Relaxed surfaces of IrAu4Pd11Sb3Sn13 (P3m1)

Miller indices refer to the conventional cell with roughly a = 8.2 Å, c = 11.0 Å. A slab's termination, or an adsorbate's site, needn't be the most stable one. Unless it was free, the lattice is the bulk crystal's, which may come from another functional.

A (10-10) slab (8 Au, 2 Ir, 22 Pd, 6 Sb and 26 Sn atoms), relaxed in r2SCAN with the first 32 atoms held:
64
Lattice="8.2386 0 0 0 11.295 0 0 0 27.5469" pbc="T T F"
Sn 1.979 4.232 10.786
Sn 6.259 4.232 10.786
Sn 2.15 9.863 10.885
Sn 6.088 9.863 10.885
Pd 0 8.471 11.91
Ir 4.119 0.024 12.021
Pd 0 2.817 12.032
Pd 4.119 2.948 12.021
Au 4.119 5.667 12.021
Pd 4.119 8.393 12.021
Pd 0 5.651 12.062
Au 0 11.276 12.064
Sb 2.15 1.473 13.158
Sb 6.089 1.473 13.158
Sn 1.988 7.111 13.252
Sn 6.251 7.111 13.252
Sn 4.119 9.863 14.295
Sn 0 4.25 14.4
Sn 0 9.683 14.4
Sn 4.119 4.232 14.492
Pd 2.05 2.817 15.583
Pd 6.188 2.817 15.583
Pd 2.025 5.651 15.569
Pd 6.214 5.651 15.569
Pd 2.156 8.471 15.645
Pd 6.082 8.471 15.645
Au 2.023 11.276 15.567
Au 6.216 11.276 15.567
Sn 0 7.111 16.695
Sn 4.119 1.475 16.778
Sn 4.119 6.948 16.778
Sb 0 1.473 16.882
Sn 4.119 9.548 7.284
Sn 0 9.862 7.253
Sn 0 4.202 7.51
Sn 4.119 4.29 7.518
Au 2.1 11.286 8.395
Au 6.138 11.286 8.395
Pd 2.098 2.819 8.518
Pd 6.141 2.819 8.518
Pd 2.054 5.644 8.515
Pd 6.185 5.644 8.515
Pd 1.952 8.513 8.57
Pd 6.287 8.513 8.57
Sn 0 1.432 9.549
Sn 4.119 7.133 9.489
Sb 4.119 1.383 9.65
Sn 0 6.991 9.625
Sn 2.139 4.108 18.004
Sn 6.1 4.108 18.004
Sn 1.983 9.856 18.086
Sn 6.255 9.856 18.086
Ir 0 0.085 19.036
Pd 4.119 8.441 18.965
Au 0 5.602 19.052
Pd 4.119 5.607 19.065
Pd 0 8.389 19.127
Pd 4.119 2.687 19.174
Pd 0 2.872 19.173
Au 4.119 11.22 19.183
Sn 2.129 7.062 20.146
Sn 6.11 7.062 20.146
Sb 1.942 1.323 20.3
Sb 6.297 1.323 20.3

A (10-10) slab with H added as an adsorbate (8 Au, 1 H, 2 Ir, 22 Pd, 6 Sb and 26 Sn atoms), relaxed in r2SCAN with the first 48 atoms held:
65
Lattice="8.2386 0 0 0 11.295 0 0 0 27.5469" pbc="T T F"
Sn 4.119 9.548 6.034
Sn 0 9.862 6.003
Sn 0 4.202 6.26
Sn 4.119 4.29 6.268
Au 2.1 11.286 7.145
Au 6.138 11.286 7.145
Pd 2.098 2.819 7.268
Pd 6.141 2.819 7.268
Pd 2.054 5.644 7.265
Pd 6.185 5.644 7.265
Pd 1.952 8.513 7.32
Pd 6.287 8.513 7.32
Sn 4.119 7.133 8.239
Sn 0 1.432 8.299
Sb 4.119 1.383 8.4
Sn 0 6.991 8.375
Sn 1.979 4.232 9.536
Sn 6.259 4.232 9.536
Sn 2.15 9.863 9.635
Sn 6.088 9.863 9.635
Pd 0 8.471 10.66
Ir 4.119 0.024 10.771
Pd 0 2.817 10.782
Pd 4.119 2.948 10.771
Pd 0 5.651 10.812
Au 4.119 5.667 10.771
Pd 4.119 8.393 10.771
Au 0 11.276 10.814
Sb 2.15 1.473 11.908
Sb 6.089 1.473 11.908
Sn 1.988 7.111 12.002
Sn 6.251 7.111 12.002
Sn 4.119 9.863 13.045
Sn 0 4.25 13.15
Sn 0 9.683 13.15
Sn 4.119 4.232 13.242
Pd 2.05 2.817 14.333
Pd 6.188 2.817 14.333
Pd 2.025 5.651 14.319
Pd 6.214 5.651 14.319
Au 2.023 11.276 14.317
Au 6.216 11.276 14.317
Pd 2.156 8.471 14.395
Pd 6.082 8.471 14.395
Sn 0 7.111 15.445
Sn 4.119 1.475 15.528
Sn 4.119 6.948 15.528
Sb 0 1.473 15.632
Sn 2.126 4.123 16.747
Sn 6.113 4.123 16.747
Sn 1.993 9.884 16.806
Sn 6.246 9.884 16.806
Pd 4.119 8.45 17.721
Au 0 5.625 17.823
Pd 4.119 5.61 17.816
Ir 0 0.064 17.926
Pd 4.119 2.715 17.906
Pd 0 2.86 17.93
Pd 0 8.426 17.936
Au 4.119 11.241 17.934
Sn 2.144 7.066 18.915
Sn 6.094 7.066 18.915
H 0 10.11 19.03
Sb 1.971 1.382 19.082
Sb 6.268 1.382 19.082

A (10-10) slab with H added as an adsorbate (8 Au, 1 H, 2 Ir, 22 Pd, 6 Sb and 26 Sn atoms), relaxed in r2SCAN with the first 48 atoms held:
65
Lattice="8.2386 0 0 0 11.295 0 0 0 27.5469" pbc="T T F"
Sb 1.942 1.323 5.997
Sb 6.297 1.323 5.997
Sn 2.129 7.062 6.151
Sn 6.11 7.062 6.151
Pd 4.119 2.687 7.123
Pd 0 2.872 7.124
Au 4.119 11.22 7.113
Au 0 5.602 7.245
Pd 4.119 5.607 7.232
Pd 0 8.389 7.17
Ir 0 0.085 7.261
Pd 4.119 8.441 7.332
Sn 1.983 9.856 8.211
Sn 6.255 9.856 8.211
Sn 2.139 4.108 8.293
Sn 6.1 4.108 8.293
Sb 0 1.473 9.415
Sn 4.119 1.475 9.519
Sn 4.119 6.948 9.519
Sn 0 7.111 9.602
Pd 2.05 2.817 10.714
Pd 6.188 2.817 10.714
Pd 2.025 5.651 10.728
Pd 6.214 5.651 10.728
Pd 2.156 8.471 10.652
Pd 6.082 8.471 10.652
Au 2.023 11.276 10.73
Au 6.216 11.276 10.73
Sn 4.119 4.232 11.805
Sn 0 4.25 11.897
Sn 0 9.683 11.897
Sn 4.119 9.863 12.002
Sn 1.988 7.111 13.045
Sn 6.251 7.111 13.045
Sb 2.15 1.473 13.138
Sb 6.089 1.473 13.138
Pd 0 5.651 14.235
Au 0 11.276 14.233
Ir 4.119 0.024 14.276
Pd 0 2.817 14.265
Pd 4.119 2.948 14.276
Au 4.119 5.667 14.276
Pd 4.119 8.393 14.276
Pd 0 8.471 14.387
Sn 2.15 9.863 15.412
Sn 6.088 9.863 15.412
Sn 1.979 4.232 15.511
Sn 6.259 4.232 15.511
Sb 4.144 1.369 16.639
Sn 0.003 1.472 16.739
Sn 0.05 7.017 16.662
Sn 4.105 7.111 16.773
Pd 2.137 2.819 17.78
Pd 6.133 2.838 17.782
Pd 2.054 5.638 17.795
Pd 2.011 8.517 17.751
Pd 6.259 8.476 17.809
Au 2.074 0.01 17.878
Pd 6.229 5.664 17.868
Au 6.193 11.272 17.891
Sn 0.029 4.154 18.824
Sn 4.127 4.311 18.811
H 6.276 7.111 18.887
Sn 4.111 9.66 19.027
Sn 0.035 9.819 19.069

A (10-10) slab with S added as an adsorbate (8 Au, 2 Ir, 22 Pd, 1 S, 6 Sb and 26 Sn atoms), relaxed in r2SCAN with the first 48 atoms held:
65
Lattice="8.2386 0 0 0 11.295 0 0 0 27.5469" pbc="T T F"
Sb 1.942 1.323 5.997
Sb 6.297 1.323 5.997
Sn 2.129 7.062 6.151
Sn 6.11 7.062 6.151
Pd 4.119 2.687 7.123
Pd 0 2.872 7.124
Au 4.119 11.22 7.113
Au 0 5.602 7.245
Pd 4.119 5.607 7.232
Pd 0 8.389 7.17
Ir 0 0.085 7.261
Pd 4.119 8.441 7.332
Sn 1.983 9.856 8.211
Sn 6.255 9.856 8.211
Sn 2.139 4.108 8.293
Sn 6.1 4.108 8.293
Sb 0 1.473 9.415
Sn 4.119 1.475 9.519
Sn 4.119 6.948 9.519
Sn 0 7.111 9.602
Pd 2.05 2.817 10.714
Pd 6.188 2.817 10.714
Pd 2.025 5.651 10.728
Pd 6.214 5.651 10.728
Pd 2.156 8.471 10.652
Pd 6.082 8.471 10.652
Au 2.023 11.276 10.73
Au 6.216 11.276 10.73
Sn 4.119 4.232 11.805
Sn 0 4.25 11.897
Sn 0 9.683 11.897
Sn 4.119 9.863 12.002
Sn 1.988 7.111 13.045
Sn 6.251 7.111 13.045
Sb 2.15 1.473 13.138
Sb 6.089 1.473 13.138
Pd 0 5.651 14.235
Au 0 11.276 14.233
Ir 4.119 0.024 14.276
Pd 0 2.817 14.265
Pd 4.119 2.948 14.276
Au 4.119 5.667 14.276
Pd 4.119 8.393 14.276
Pd 0 8.471 14.387
Sn 2.15 9.863 15.412
Sn 6.088 9.863 15.412
Sn 1.979 4.232 15.511
Sn 6.259 4.232 15.511
Sb 4.119 1.459 16.641
Sn 0 6.913 16.625
Sn 0 1.41 16.681
Sn 4.119 7.34 16.804
Pd 2.196 5.687 17.75
Pd 6.042 5.687 17.75
Pd 1.974 2.87 17.785
Pd 6.265 2.87 17.785
Pd 1.851 8.54 17.827
Pd 6.388 8.54 17.827
Au 2.149 0.043 17.944
Au 6.089 0.043 17.944
Sn 4.119 4.124 18.769
Sn 0 4.438 18.787
Sn 4.119 9.614 18.978
S 0 8.156 19.39
Sn 0 10.612 19.522

A (10-10) slab with S added as an adsorbate (8 Au, 2 Ir, 22 Pd, 1 S, 6 Sb and 26 Sn atoms), relaxed in r2SCAN with the first 48 atoms held:
65
Lattice="8.2386 0 0 0 11.295 0 0 0 27.5469" pbc="T T F"
Sn 4.119 9.548 6.034
Sn 0 9.862 6.003
Sn 0 4.202 6.26
Sn 4.119 4.29 6.268
Au 2.1 11.286 7.145
Au 6.138 11.286 7.145
Pd 2.098 2.819 7.268
Pd 6.141 2.819 7.268
Pd 2.054 5.644 7.265
Pd 6.185 5.644 7.265
Pd 1.952 8.513 7.32
Pd 6.287 8.513 7.32
Sn 4.119 7.133 8.239
Sn 0 1.432 8.299
Sb 4.119 1.383 8.4
Sn 0 6.991 8.375
Sn 1.979 4.232 9.536
Sn 6.259 4.232 9.536
Sn 2.15 9.863 9.635
Sn 6.088 9.863 9.635
Pd 0 8.471 10.66
Ir 4.119 0.024 10.771
Pd 0 2.817 10.782
Pd 4.119 2.948 10.771
Pd 0 5.651 10.812
Au 4.119 5.667 10.771
Pd 4.119 8.393 10.771
Au 0 11.276 10.814
Sb 2.15 1.473 11.908
Sb 6.089 1.473 11.908
Sn 1.988 7.111 12.002
Sn 6.251 7.111 12.002
Sn 4.119 9.863 13.045
Sn 0 4.25 13.15
Sn 0 9.683 13.15
Sn 4.119 4.232 13.242
Pd 2.05 2.817 14.333
Pd 6.188 2.817 14.333
Pd 2.025 5.651 14.319
Pd 6.214 5.651 14.319
Au 2.023 11.276 14.317
Au 6.216 11.276 14.317
Pd 2.156 8.471 14.395
Pd 6.082 8.471 14.395
Sn 0 7.111 15.445
Sn 4.119 1.475 15.528
Sn 4.119 6.948 15.528
Sb 0 1.473 15.632
Sn 6.113 4.253 16.687
Sn 2.125 4 16.766
Sn 2.019 9.762 16.826
Sn 6.301 9.873 16.762
Pd 4.219 8.419 17.724
Ir 0.126 0.05 17.815
Au 0.107 5.611 17.8
Pd 4.044 5.604 17.824
Pd 8.192 8.378 17.904
Pd 4.209 2.729 17.973
Pd 8.142 2.872 17.96
Au 4.127 11.212 17.971
Sn 6.126 6.938 18.923
Sn 2.149 7.177 18.935
Sb 1.987 1.438 18.971
S 6.185 2.754 19.427
Sb 6.394 0.314 19.491

A (10-10) slab (8 Au, 2 Ir, 22 Pd, 6 Sb and 26 Sn atoms), relaxed in r2SCAN with the first 48 atoms held:
64
Lattice="8.2386 0 0 0 11.295 0 0 0 27.5469" pbc="T T F"
Sb 1.942 1.323 5.997
Sb 6.297 1.323 5.997
Sn 2.129 7.062 6.151
Sn 6.11 7.062 6.151
Pd 4.119 2.687 7.123
Pd 0 2.872 7.124
Au 4.119 11.22 7.113
Au 0 5.602 7.245
Pd 4.119 5.607 7.232
Pd 0 8.389 7.17
Ir 0 0.085 7.261
Pd 4.119 8.441 7.332
Sn 1.983 9.856 8.211
Sn 6.255 9.856 8.211
Sn 2.139 4.108 8.293
Sn 6.1 4.108 8.293
Sb 0 1.473 9.415
Sn 4.119 1.475 9.519
Sn 4.119 6.948 9.519
Sn 0 7.111 9.602
Pd 2.05 2.817 10.714
Pd 6.188 2.817 10.714
Pd 2.025 5.651 10.728
Pd 6.214 5.651 10.728
Pd 2.156 8.471 10.652
Pd 6.082 8.471 10.652
Au 2.023 11.276 10.73
Au 6.216 11.276 10.73
Sn 4.119 4.232 11.805
Sn 0 4.25 11.897
Sn 0 9.683 11.897
Sn 4.119 9.863 12.002
Sn 1.988 7.111 13.045
Sn 6.251 7.111 13.045
Sb 2.15 1.473 13.138
Sb 6.089 1.473 13.138
Pd 0 5.651 14.235
Au 0 11.276 14.233
Ir 4.119 0.024 14.276
Pd 0 2.817 14.265
Pd 4.119 2.948 14.276
Au 4.119 5.667 14.276
Pd 4.119 8.393 14.276
Pd 0 8.471 14.387
Sn 2.15 9.863 15.412
Sn 6.088 9.863 15.412
Sn 1.979 4.232 15.511
Sn 6.259 4.232 15.511
Sb 4.119 1.36 16.645
Sn 0 7.019 16.675
Sn 0 1.458 16.751
Sn 4.119 7.094 16.808
Pd 1.993 8.504 17.727
Pd 6.246 8.504 17.727
Pd 2.133 2.819 17.775
Pd 6.105 2.819 17.775
Pd 2.014 5.636 17.788
Pd 6.225 5.636 17.788
Au 2.077 11.283 17.899
Au 6.161 11.283 17.899
Sn 0 4.128 18.809
Sn 4.119 4.336 18.791
Sn 4.119 9.581 19.026
Sn 0 9.798 19.029

A (10-10) slab (8 Au, 2 Ir, 22 Pd, 6 Sb and 26 Sn atoms), relaxed in HSE06+D4 with the first 48 atoms held:
64
Lattice="8.2386 0 0 0 11.295 0 0 0 27.5469" pbc="T T F"
Sn 4.119 9.548 6.034
Sn 0 9.862 6.003
Sn 0 4.202 6.26
Sn 4.119 4.29 6.268
Au 2.1 11.286 7.145
Au 6.138 11.286 7.145
Pd 2.098 2.819 7.268
Pd 6.141 2.819 7.268
Pd 2.054 5.644 7.265
Pd 6.185 5.644 7.265
Pd 1.952 8.513 7.32
Pd 6.287 8.513 7.32
Sn 4.119 7.133 8.239
Sn 0 1.432 8.299
Sb 4.119 1.383 8.4
Sn 0 6.991 8.375
Sn 1.979 4.232 9.536
Sn 6.259 4.232 9.536
Sn 2.15 9.863 9.635
Sn 6.088 9.863 9.635
Pd 0 8.471 10.66
Ir 4.119 0.024 10.771
Pd 0 2.817 10.782
Pd 4.119 2.948 10.771
Pd 0 5.651 10.812
Au 4.119 5.667 10.771
Pd 4.119 8.393 10.771
Au 0 11.276 10.814
Sb 2.15 1.473 11.908
Sb 6.089 1.473 11.908
Sn 1.988 7.111 12.002
Sn 6.251 7.111 12.002
Sn 4.119 9.863 13.045
Sn 0 4.25 13.15
Sn 0 9.683 13.15
Sn 4.119 4.232 13.242
Pd 2.05 2.817 14.333
Pd 6.188 2.817 14.333
Pd 2.025 5.651 14.319
Pd 6.214 5.651 14.319
Au 2.023 11.276 14.317
Au 6.216 11.276 14.317
Pd 2.156 8.471 14.395
Pd 6.082 8.471 14.395
Sn 0 7.111 15.445
Sn 4.119 1.475 15.528
Sn 4.119 6.948 15.528
Sb 0 1.473 15.632
Sn 2.147 4.082 16.716
Sn 6.092 4.082 16.716
Sn 1.982 9.852 16.793
Sn 6.256 9.852 16.793
Ir 0 0.074 17.736
Au 0 5.575 17.727
Pd 4.119 8.459 17.658
Pd 4.119 5.586 17.765
Pd 0 8.397 17.833
Pd 4.119 2.679 17.911
Pd 0 2.867 17.901
Au 4.119 11.215 17.888
Sn 2.129 7.059 18.765
Sn 6.11 7.059 18.765
Sb 1.943 1.32 18.949
Sb 6.296 1.32 18.949

A (10-10) slab with H added as an adsorbate (8 Au, 1 H, 2 Ir, 22 Pd, 6 Sb and 26 Sn atoms), relaxed in HSE06+D4 with the first 48 atoms held:
65
Lattice="8.2386 0 0 0 11.295 0 0 0 27.5469" pbc="T T F"
Sn 4.119 9.548 6.034
Sn 0 9.862 6.003
Sn 0 4.202 6.26
Sn 4.119 4.29 6.268
Au 2.1 11.286 7.145
Au 6.138 11.286 7.145
Pd 2.098 2.819 7.268
Pd 6.141 2.819 7.268
Pd 2.054 5.644 7.265
Pd 6.185 5.644 7.265
Pd 1.952 8.513 7.32
Pd 6.287 8.513 7.32
Sn 4.119 7.133 8.239
Sn 0 1.432 8.299
Sb 4.119 1.383 8.4
Sn 0 6.991 8.375
Sn 1.979 4.232 9.536
Sn 6.259 4.232 9.536
Sn 2.15 9.863 9.635
Sn 6.088 9.863 9.635
Pd 0 8.471 10.66
Ir 4.119 0.024 10.771
Pd 0 2.817 10.782
Pd 4.119 2.948 10.771
Pd 0 5.651 10.812
Au 4.119 5.667 10.771
Pd 4.119 8.393 10.771
Au 0 11.276 10.814
Sb 2.15 1.473 11.908
Sb 6.089 1.473 11.908
Sn 1.988 7.111 12.002
Sn 6.251 7.111 12.002
Sn 4.119 9.863 13.045
Sn 0 4.25 13.15
Sn 0 9.683 13.15
Sn 4.119 4.232 13.242
Pd 2.05 2.817 14.333
Pd 6.188 2.817 14.333
Pd 2.025 5.651 14.319
Pd 6.214 5.651 14.319
Au 2.023 11.276 14.317
Au 6.216 11.276 14.317
Pd 2.156 8.471 14.395
Pd 6.082 8.471 14.395
Sn 0 7.111 15.445
Sn 4.119 1.475 15.528
Sn 4.119 6.948 15.528
Sb 0 1.473 15.632
Sn 2.134 4.097 16.705
Sn 6.105 4.097 16.705
Sn 1.989 9.907 16.76
Sn 6.249 9.907 16.76
Pd 4.119 8.485 17.647
Au 0 5.59 17.747
Pd 4.119 5.589 17.763
Ir 0 0.059 17.879
Pd 4.119 2.71 17.888
Pd 0 2.859 17.91
Pd 0 8.442 17.852
Au 4.119 11.241 17.892
Sn 2.137 7.079 18.739
Sn 6.101 7.079 18.739
Sb 1.967 1.371 18.992
Sb 6.272 1.371 18.992
H 0 10.156 19.02

A (10-10) slab (8 Au, 2 Ir, 22 Pd, 6 Sb and 26 Sn atoms), relaxed in HSE06+D4 with the first 48 atoms held:
64
Lattice="8.2386 0 0 0 11.295 0 0 0 27.5469" pbc="T T F"
Sb 1.942 1.323 5.997
Sb 6.297 1.323 5.997
Sn 2.129 7.062 6.151
Sn 6.11 7.062 6.151
Pd 4.119 2.687 7.123
Pd 0 2.872 7.124
Au 4.119 11.22 7.113
Au 0 5.602 7.245
Pd 4.119 5.607 7.232
Pd 0 8.389 7.17
Ir 0 0.085 7.261
Pd 4.119 8.441 7.332
Sn 1.983 9.856 8.211
Sn 6.255 9.856 8.211
Sn 2.139 4.108 8.293
Sn 6.1 4.108 8.293
Sb 0 1.473 9.415
Sn 4.119 1.475 9.519
Sn 4.119 6.948 9.519
Sn 0 7.111 9.602
Pd 2.05 2.817 10.714
Pd 6.188 2.817 10.714
Pd 2.025 5.651 10.728
Pd 6.214 5.651 10.728
Pd 2.156 8.471 10.652
Pd 6.082 8.471 10.652
Au 2.023 11.276 10.73
Au 6.216 11.276 10.73
Sn 4.119 4.232 11.805
Sn 0 4.25 11.897
Sn 0 9.683 11.897
Sn 4.119 9.863 12.002
Sn 1.988 7.111 13.045
Sn 6.251 7.111 13.045
Sb 2.15 1.473 13.138
Sb 6.089 1.473 13.138
Pd 0 5.651 14.235
Au 0 11.276 14.233
Ir 4.119 0.024 14.276
Pd 0 2.817 14.265
Pd 4.119 2.948 14.276
Au 4.119 5.667 14.276
Pd 4.119 8.393 14.276
Pd 0 8.471 14.387
Sn 2.15 9.863 15.412
Sn 6.088 9.863 15.412
Sn 1.979 4.232 15.511
Sn 6.259 4.232 15.511
Sb 4.119 1.407 16.584
Sn 0 6.947 16.628
Sn 0 1.361 16.707
Sn 4.119 7.145 16.74
Pd 2.061 2.778 17.72
Pd 6.177 2.778 17.72
Pd 1.904 8.498 17.68
Pd 6.335 8.498 17.68
Pd 2.088 5.653 17.751
Pd 6.151 5.653 17.751
Au 2.186 11.275 17.857
Au 6.052 11.275 17.857
Sn 0 4.213 18.63
Sn 4.119 4.197 18.593
Sn 4.119 9.429 18.929
Sn 0 9.959 18.898

A (10-10) slab with S added as an adsorbate (8 Au, 2 Ir, 22 Pd, 1 S, 6 Sb and 26 Sn atoms), relaxed in HSE06+D4 with the first 48 atoms held:
65
Lattice="8.2386 0 0 0 11.295 0 0 0 27.5469" pbc="T T F"
Sb 1.942 1.323 5.997
Sb 6.297 1.323 5.997
Sn 2.129 7.062 6.151
Sn 6.11 7.062 6.151
Pd 4.119 2.687 7.123
Pd 0 2.872 7.124
Au 4.119 11.22 7.113
Au 0 5.602 7.245
Pd 4.119 5.607 7.232
Pd 0 8.389 7.17
Ir 0 0.085 7.261
Pd 4.119 8.441 7.332
Sn 1.983 9.856 8.211
Sn 6.255 9.856 8.211
Sn 2.139 4.108 8.293
Sn 6.1 4.108 8.293
Sb 0 1.473 9.415
Sn 4.119 1.475 9.519
Sn 4.119 6.948 9.519
Sn 0 7.111 9.602
Pd 2.05 2.817 10.714
Pd 6.188 2.817 10.714
Pd 2.025 5.651 10.728
Pd 6.214 5.651 10.728
Pd 2.156 8.471 10.652
Pd 6.082 8.471 10.652
Au 2.023 11.276 10.73
Au 6.216 11.276 10.73
Sn 4.119 4.232 11.805
Sn 0 4.25 11.897
Sn 0 9.683 11.897
Sn 4.119 9.863 12.002
Sn 1.988 7.111 13.045
Sn 6.251 7.111 13.045
Sb 2.15 1.473 13.138
Sb 6.089 1.473 13.138
Pd 0 5.651 14.235
Au 0 11.276 14.233
Ir 4.119 0.024 14.276
Pd 0 2.817 14.265
Pd 4.119 2.948 14.276
Au 4.119 5.667 14.276
Pd 4.119 8.393 14.276
Pd 0 8.471 14.387
Sn 2.15 9.863 15.412
Sn 6.088 9.863 15.412
Sn 1.979 4.232 15.511
Sn 6.259 4.232 15.511
Sn 0 1.397 16.644
Sb 4.119 1.456 16.586
Sn 0 6.939 16.579
Sn 4.119 7.323 16.739
Pd 1.98 2.842 17.733
Pd 6.258 2.842 17.733
Pd 2.186 5.712 17.694
Pd 6.052 5.712 17.694
Pd 1.824 8.547 17.769
Pd 6.415 8.547 17.769
Au 2.174 0.043 17.868
Au 6.064 0.043 17.868
Sn 4.119 4.126 18.594
Sn 0 4.403 18.614
Sn 4.119 9.577 18.877
S 0 8.057 19.306
Sn 0 10.508 19.386
